Relaxed surfaces of Fe8Pt (I4/mmm)

Miller indices refer to the conventional cell with roughly a = 8.7 Å, c = 2.9 Å. A slab's termination, or an adsorbate's site, needn't be the most stable one. Unless it was free, the lattice is the bulk crystal's, which may come from another functional.

A (110) slab (16 Fe and 2 Pt atoms, net moment 44.1 μB), relaxed in RPBE with the first 9 atoms held:
18
Lattice="2.9431 0 0 1.4716 6.2393 0 0 0 24.6049" pbc="T T F"
Fe 0 0 5.883
Fe 1.472 2.093 5.961
Fe 2.943 4.146 5.961
Fe 1.472 0 7.818
Fe 2.943 2.089 7.941
Fe 1.472 4.15 7.941
Pt 0 0 10.006
Fe 1.472 2.144 10.006
Fe 2.943 4.095 10.006
Fe 1.472 0 12.145
Fe 2.943 2.092 12.079
Fe 1.472 4.147 12.079
Fe 0 0 14.135
Fe 1.472 2.101 14.128
Fe 2.943 4.138 14.128
Pt 1.472 0 16.228
Fe 2.943 2.138 16.177
Fe 1.472 4.101 16.177

A (110) slab with O added as an adsorbate (48 Fe, 1 O and 6 Pt atoms, net moment 131.6 μB), relaxed in RPBE with the first 27 atoms held:
55
Lattice="4.4147 6.2393 0 -4.4147 6.2393 0 0 0 24.6049" pbc="T T F"
Fe 0 2.138 5.91
Fe -1.472 4.101 5.91
Fe 1.472 4.101 5.91
Pt -2.943 6.239 5.87
Pt 0 6.239 5.87
Pt 2.943 6.239 5.87
Fe -1.472 8.377 5.91
Fe 1.472 8.377 5.91
Fe 0 10.34 5.91
Fe 0 0 7.962
Fe -1.472 2.1 7.959
Fe 1.472 2.1 7.959
Fe 0 4.139 7.959
Fe -1.472 6.239 7.962
Fe 1.472 6.239 7.962
Fe 0 8.339 7.959
Fe -1.472 10.378 7.959
Fe 1.472 10.378 7.959
Fe 0 2.094 10.006
Fe -1.472 4.146 10.006
Fe 1.472 4.146 10.006
Fe -2.943 6.239 9.955
Fe 0 6.239 9.955
Fe 2.943 6.239 9.955
Fe -1.472 8.333 10.006
Fe 1.472 8.333 10.006
Fe 0 10.385 10.006
Fe -1.472 2.138 12.063
Fe 1.475 2.143 12.068
Fe 0.002 4.09 12.066
Pt -4.406 6.236 12.101
Pt -1.472 6.235 12.118
Pt 1.462 6.236 12.101
Fe -0.004 8.382 12.068
Fe -1.472 10.333 12.071
Fe 1.469 10.33 12.066
Fe 0 2.076 14.132
Fe -1.472 4.142 14.125
Fe 1.478 4.13 14.148
Fe 1.472 8.315 14.132
Fe -0.007 10.37 14.148
Fe 2.943 6.22 14.249
Fe -1.472 8.317 14.153
Fe -2.955 6.232 14.299
Fe 0.012 6.232 14.299
Fe -1.472 2.102 16.096
Fe -0.012 4.119 16.101
Fe -2.96 8.282 16.124
Fe 0.017 8.282 16.124
Fe 1.484 10.358 16.101
Fe -1.472 6.226 16.21
Fe -1.472 10.28 16.204
Fe 1.505 6.188 16.27
Fe -0.033 12.427 16.27
O 2.943 5.563 17.341

A (110) slab with O added as an adsorbate (48 Fe, 1 O and 6 Pt atoms, net moment 131.7 μB), relaxed in RPBE with the first 27 atoms held:
55
Lattice="4.4147 6.2393 0 -4.4147 6.2393 0 0 0 24.6049" pbc="T T F"
Fe 0 2.138 5.91
Fe -1.472 4.101 5.91
Fe 1.472 4.101 5.91
Pt -2.943 6.239 5.87
Pt 0 6.239 5.87
Pt 2.943 6.239 5.87
Fe -1.472 8.377 5.91
Fe 1.472 8.377 5.91
Fe 0 10.34 5.91
Fe 0 0 7.962
Fe -1.472 2.1 7.959
Fe 1.472 2.1 7.959
Fe 0 4.139 7.959
Fe -1.472 6.239 7.962
Fe 1.472 6.239 7.962
Fe 0 8.339 7.959
Fe -1.472 10.378 7.959
Fe 1.472 10.378 7.959
Fe 0 2.094 10.006
Fe -1.472 4.146 10.006
Fe 1.472 4.146 10.006
Fe -2.943 6.239 9.955
Fe 0 6.239 9.955
Fe 2.943 6.239 9.955
Fe -1.472 8.333 10.006
Fe 1.472 8.333 10.006
Fe 0 10.385 10.006
Fe -1.472 2.142 12.075
Fe 1.471 2.148 12.072
Fe 0.001 4.091 12.072
Pt -4.406 6.239 12.1
Pt -1.472 6.239 12.103
Pt 1.463 6.239 12.1
Fe 0.001 8.388 12.072
Fe -1.472 10.337 12.075
Fe 1.471 10.33 12.072
Fe -1.472 4.134 14.143
Fe -1.472 8.345 14.143
Fe 0.001 2.082 14.16
Fe 1.471 4.158 14.16
Fe 2.943 6.239 14.239
Fe 1.471 8.321 14.16
Fe 0.001 10.397 14.16
Fe -2.927 6.239 14.272
Fe -0.017 6.239 14.272
Fe -2.917 4.129 16.123
Fe -0.026 4.129 16.123
Fe -2.917 8.349 16.123
Fe -0.026 8.349 16.123
Fe 2.943 4.202 16.194
Fe -4.35 6.239 16.24
Fe -1.472 6.239 16.205
Fe 1.407 6.239 16.24
Fe 2.943 8.277 16.194
O 2.943 6.239 17.295

A (110) slab (48 Fe and 6 Pt atoms, net moment 131.8 μB), relaxed in RPBE with the first 27 atoms held:
54
Lattice="4.4147 6.2393 0 -4.4147 6.2393 0 0 0 24.6049" pbc="T T F"
Fe 0 2.138 5.91
Fe -1.472 4.101 5.91
Fe 1.472 4.101 5.91
Pt -2.943 6.239 5.87
Pt 0 6.239 5.87
Pt 2.943 6.239 5.87
Fe -1.472 8.377 5.91
Fe 1.472 8.377 5.91
Fe 0 10.34 5.91
Fe 0 0 7.962
Fe -1.472 2.1 7.959
Fe 1.472 2.1 7.959
Fe 0 4.139 7.959
Fe -1.472 6.239 7.962
Fe 1.472 6.239 7.962
Fe 0 8.339 7.959
Fe -1.472 10.378 7.959
Fe 1.472 10.378 7.959
Fe 0 2.094 10.006
Fe -1.472 4.146 10.006
Fe 1.472 4.146 10.006
Fe -2.943 6.239 9.955
Fe 0 6.239 9.955
Fe 2.943 6.239 9.955
Fe -1.472 8.333 10.006
Fe 1.472 8.333 10.006
Fe 0 10.385 10.006
Fe -1.472 2.136 12.067
Fe 1.472 2.137 12.067
Fe 0 4.087 12.068
Pt -1.472 6.231 12.104
Pt 1.471 6.231 12.103
Fe 0 8.376 12.067
Fe -1.472 10.326 12.069
Fe 1.472 10.326 12.068
Pt 0 12.47 12.103
Fe 0 2.077 14.139
Fe -1.472 4.132 14.14
Fe 1.471 4.132 14.14
Fe -1.472 8.315 14.14
Fe 1.471 8.316 14.139
Fe 0 10.372 14.14
Fe -2.944 6.223 14.281
Fe 0.001 6.223 14.281
Fe 2.943 6.223 14.28
Fe 0 4.127 16.121
Fe -2.946 8.313 16.118
Fe 0.003 8.313 16.118
Fe 2.943 8.314 16.119
Fe -1.472 10.364 16.12
Fe 1.472 10.366 16.121
Fe -1.472 6.221 16.208
Fe 1.475 6.219 16.21
Fe -0.003 12.459 16.21
